Relaxed surfaces of Sc3Pt4In (Pmma)

Miller indices refer to the conventional cell with roughly a = 9.4 Å, b = 6.6 Å, c = 4.7 Å. A slab's termination, or an adsorbate's site, needn't be the most stable one. Unless it was free, the lattice is the bulk crystal's, which may come from another functional.

A (100) slab (4 In, 16 Pt and 12 Sc atoms), relaxed in r2SCAN with the first 16 atoms held:
32
Lattice="4.6409 0 0 0 6.5727 0 0 0 31.1127" pbc="T T F"
Sc 2.25 0 12.082
Pt 4.524 1.589 12.082
Sc 2.241 3.286 12.082
Pt 4.524 4.984 12.082
Sc 0 0 14.398
Pt 2.32 1.579 14.398
In 0 3.286 14.398
Pt 2.32 4.993 14.398
Sc 2.391 0 16.714
Pt 0.116 1.589 16.714
Sc 2.4 3.286 16.714
Pt 0.116 4.984 16.714
Sc 0 0 19.03
Pt 2.32 1.579 19.03
In 0 3.286 19.03
Pt 2.32 4.993 19.03
Sc 2.243 0 7.35
Sc 2.241 3.286 7.524
Pt 4.562 1.612 7.633
Pt 4.562 4.961 7.633
Pt 2.238 1.548 9.722
Pt 2.238 5.025 9.722
Sc 4.562 0 9.756
In 4.56 3.286 9.833
Sc 2.263 3.286 21.346
Sc 2.262 0 21.365
Pt 4.57 1.573 21.358
Pt 4.57 4.999 21.358
Pt 2.253 1.638 23.443
Pt 2.253 4.934 23.443
Sc 4.573 0 23.686
In 4.576 3.286 23.77

A (001) slab (6 In, 24 Pt and 18 Sc atoms), relaxed in r2SCAN with the first 16 atoms held:
48
Lattice="6.5727 0 0 0 9.2644 0 0 0 26.6981" pbc="T T F"
Pt 1.589 2.316 12.091
Pt 4.984 2.316 12.091
Sc 0 0 12.207
In 3.286 0 12.207
Sc 0 4.632 12.207
In 3.286 4.632 12.207
Pt 1.589 6.948 12.324
Pt 4.984 6.948 12.324
Sc 3.286 2.316 14.448
Pt 1.579 0 14.528
Pt 4.993 0 14.528
Sc 0 2.316 14.457
Pt 1.579 4.632 14.528
Pt 4.993 4.632 14.528
Sc 0 6.948 14.599
Sc 3.286 6.948 14.607
In 3.286 4.642 7.466
Sc 0 4.666 7.543
Sc 0 9.231 7.543
In 3.286 9.255 7.466
Pt 1.607 2.316 7.717
Pt 4.966 2.316 7.717
Pt 1.647 6.948 7.853
Pt 4.926 6.948 7.853
Sc 0 2.316 9.807
Sc 3.286 2.316 9.801
Pt 1.57 0 9.881
Pt 5.003 0 9.881
Pt 1.57 4.633 9.881
Pt 5.003 4.633 9.881
Sc 0 6.948 9.933
Sc 3.286 6.948 9.96
In 3.286 0.01 16.775
Pt 1.556 2.316 16.82
Pt 5.017 2.316 16.82
In 3.286 4.623 16.775
Sc 0 0.011 16.861
Sc 0 4.621 16.861
Pt 1.551 6.948 16.942
Pt 5.021 6.948 16.942
Pt 1.612 0.009 18.981
Pt 4.96 0.009 18.981
Pt 1.612 4.623 18.981
Pt 4.96 4.623 18.981
Sc 3.286 2.316 19.062
Sc 3.286 6.948 19.112
Sc 0 2.316 19.246
Sc 0 6.948 19.284

A (221) slab (10 In, 40 Pt and 30 Sc atoms), relaxed in r2SCAN:
80
Lattice="11.3733 0 0 -3.7984 10.7052 0 0 0 24.3771" pbc="T T F"
In 5.63 4.057 7.446
In -1.954 9.407 7.447
Sc 9.378 1.41 7.475
Sc 1.795 6.765 7.476
Sc 3.621 1.462 7.592
Sc 0.006 4.012 7.569
Sc 7.413 6.81 7.595
Sc 3.792 9.365 7.561
Pt 6.538 1.323 7.688
Pt 8.514 4.115 7.692
Pt -1.047 6.671 7.693
Pt 0.931 9.469 7.689
Pt 0.765 1.331 7.79
Pt 2.788 4.192 7.792
Pt 4.553 6.687 7.791
Pt 6.575 9.543 7.789
Sc 5.646 0.034 9.814
Pt 8.46 0.113 9.778
Sc 7.492 2.738 9.776
Pt 10.285 2.694 9.777
Sc 9.437 5.381 9.817
Pt 0.883 5.48 9.778
Sc -0.089 8.096 9.776
Pt 2.713 8.063 9.783
Pt 2.818 0.059 9.919
Pt 4.677 2.69 9.922
Pt 6.605 5.407 9.924
Pt 8.468 8.037 9.922
Sc 11.316 0.04 9.961
In 1.805 2.741 9.962
Sc 3.732 5.398 9.964
In 5.601 8.091 9.966
Pt 6.599 1.377 12.059
Pt 8.476 4.033 12.056
Pt -0.984 6.733 12.055
Pt 0.899 9.392 12.057
Sc 3.787 1.344 12.189
In 9.474 1.344 12.189
Sc -0.007 4.02 12.187
Sc 5.679 4.019 12.19
In 1.888 6.696 12.189
Sc 7.575 6.696 12.189
Sc -1.902 9.374 12.187
Sc 3.784 9.373 12.19
Pt 0.975 1.311 12.318
Pt 2.877 4.001 12.32
Pt 4.76 6.66 12.322
Pt 6.674 9.36 12.321
Sc 7.632 2.647 14.416
In -1.824 5.302 14.411
Sc 0.044 7.995 14.413
In 1.971 10.652 14.415
Pt 4.757 2.628 14.458
Pt 6.682 5.356 14.455
Pt -2.828 7.986 14.453
Pt -0.9 10.703 14.455
Pt -0.885 2.575 14.599
Sc 1.929 2.654 14.563
Pt 1.063 5.33 14.594
Sc 3.865 5.297 14.601
Pt 2.893 7.913 14.599
Sc 5.712 8.012 14.56
Sc -3.715 10.655 14.601
Pt 4.865 10.699 14.6
Pt 6.81 1.356 16.587
Pt 8.575 3.85 16.589
Pt -0.776 6.706 16.586
Pt 0.988 9.201 16.585
Pt 1.037 1.364 16.689
Pt 2.845 3.924 16.688
Pt 4.824 6.722 16.684
Pt 6.636 9.278 16.685
Sc 3.954 1.226 16.785
Sc -0.016 4.028 16.816
Sc 7.736 6.583 16.782
Sc 3.77 9.381 16.808
Sc 9.57 1.278 16.902
In 5.731 3.986 16.93
Sc 1.982 6.628 16.901
In -1.853 9.336 16.931

A (110) slab (4 In, 16 Pt and 12 Sc atoms), relaxed in r2SCAN with the first 16 atoms held:
32
Lattice="4.6409 0 0 0 11.3591 0 0 0 24.3775" pbc="T T F"
Pt 0.116 10.364 10.13
In 0 1.876 10.175
Pt 4.524 4.748 10.219
Sc 0 7.556 10.175
Sc 2.25 5.667 11.515
Pt 2.32 8.47 11.463
Sc 2.4 11.347 11.515
Pt 2.32 2.864 11.567
Pt 4.524 6.586 12.811
Pt 0.116 0.97 12.899
Sc 0 3.778 12.855
In 0 9.458 12.855
Pt 2.32 4.692 14.143
Sc 2.391 1.889 14.195
Sc 2.241 7.569 14.195
Pt 2.32 10.445 14.247
In 4.606 5.703 7.455
Sc 0.055 0.093 7.577
Pt 4.522 2.904 7.704
Pt 0.06 8.522 7.737
Sc 2.225 3.711 8.712
Sc 2.379 9.361 8.729
Pt 2.371 0.733 8.806
Pt 2.288 6.478 8.989
Pt 0.031 3.024 15.511
Sc 0.016 0.162 15.611
Pt 4.603 8.771 15.645
In 4.615 5.846 15.715
Pt 2.333 1.087 16.637
Pt 2.294 6.894 16.621
Sc 2.336 3.918 16.713
Sc 2.298 9.59 16.841

A (111) slab (6 In, 24 Pt and 18 Sc atoms), relaxed in r2SCAN with the first 18 atoms held:
48
Lattice="8.046 0 0 2.6768 10.01 0 0 0 24.7194" pbc="T T F"
Sc 3.974 8.562 10.252
Pt 4.042 3.268 10.959
In 5.361 0.718 11.076
Sc 2.677 5.723 11.076
Pt 9.358 8.178 11.193
Pt 2.628 0.373 11.919
Sc 1.379 2.883 11.899
Pt 8.094 5.35 11.987
Sc 6.654 7.842 12.013
Sc 0 0 12.83
Pt 6.815 2.527 12.771
In 5.361 5.005 12.83
Pt 3.908 7.483 12.889
Sc 4.069 2.168 13.647
Pt 2.628 4.66 13.673
Pt 8.094 9.637 13.741
Sc 9.344 7.127 13.761
Pt 1.365 1.832 14.467
In 8.068 2.164 7.591
Sc 5.434 7.226 7.687
Pt 6.538 4.604 7.805
Pt 3.773 9.557 7.858
Sc 3.971 4.321 8.359
Sc 9.272 9.379 8.537
Pt 5.431 1.958 8.636
Pt 2.845 6.868 8.597
In 8.199 6.366 9.107
Sc 2.752 1.303 9.184
Pt 1.48 3.818 9.403
Pt 6.683 8.792 9.444
Sc 6.737 3.648 10.21
Pt 5.299 6.108 10.174
Pt 8.124 1.095 10.296
In 5.359 9.258 14.482
Sc 8.063 4.266 14.554
Pt 6.708 6.668 14.671
Pt 2.609 9.081 15.435
Pt 5.398 4.037 15.484
Sc 6.698 1.524 15.572
Sc 3.945 6.499 15.6
Pt 4.044 1.103 16.037
Pt 9.246 6.051 16.2
Sc 8.038 8.6 16.337
In 2.816 3.639 16.454
Pt 8.206 3.224 16.932
Sc 1.492 0.684 16.986
Pt 5.513 8.123 16.99
Sc 6.732 5.637 17.21
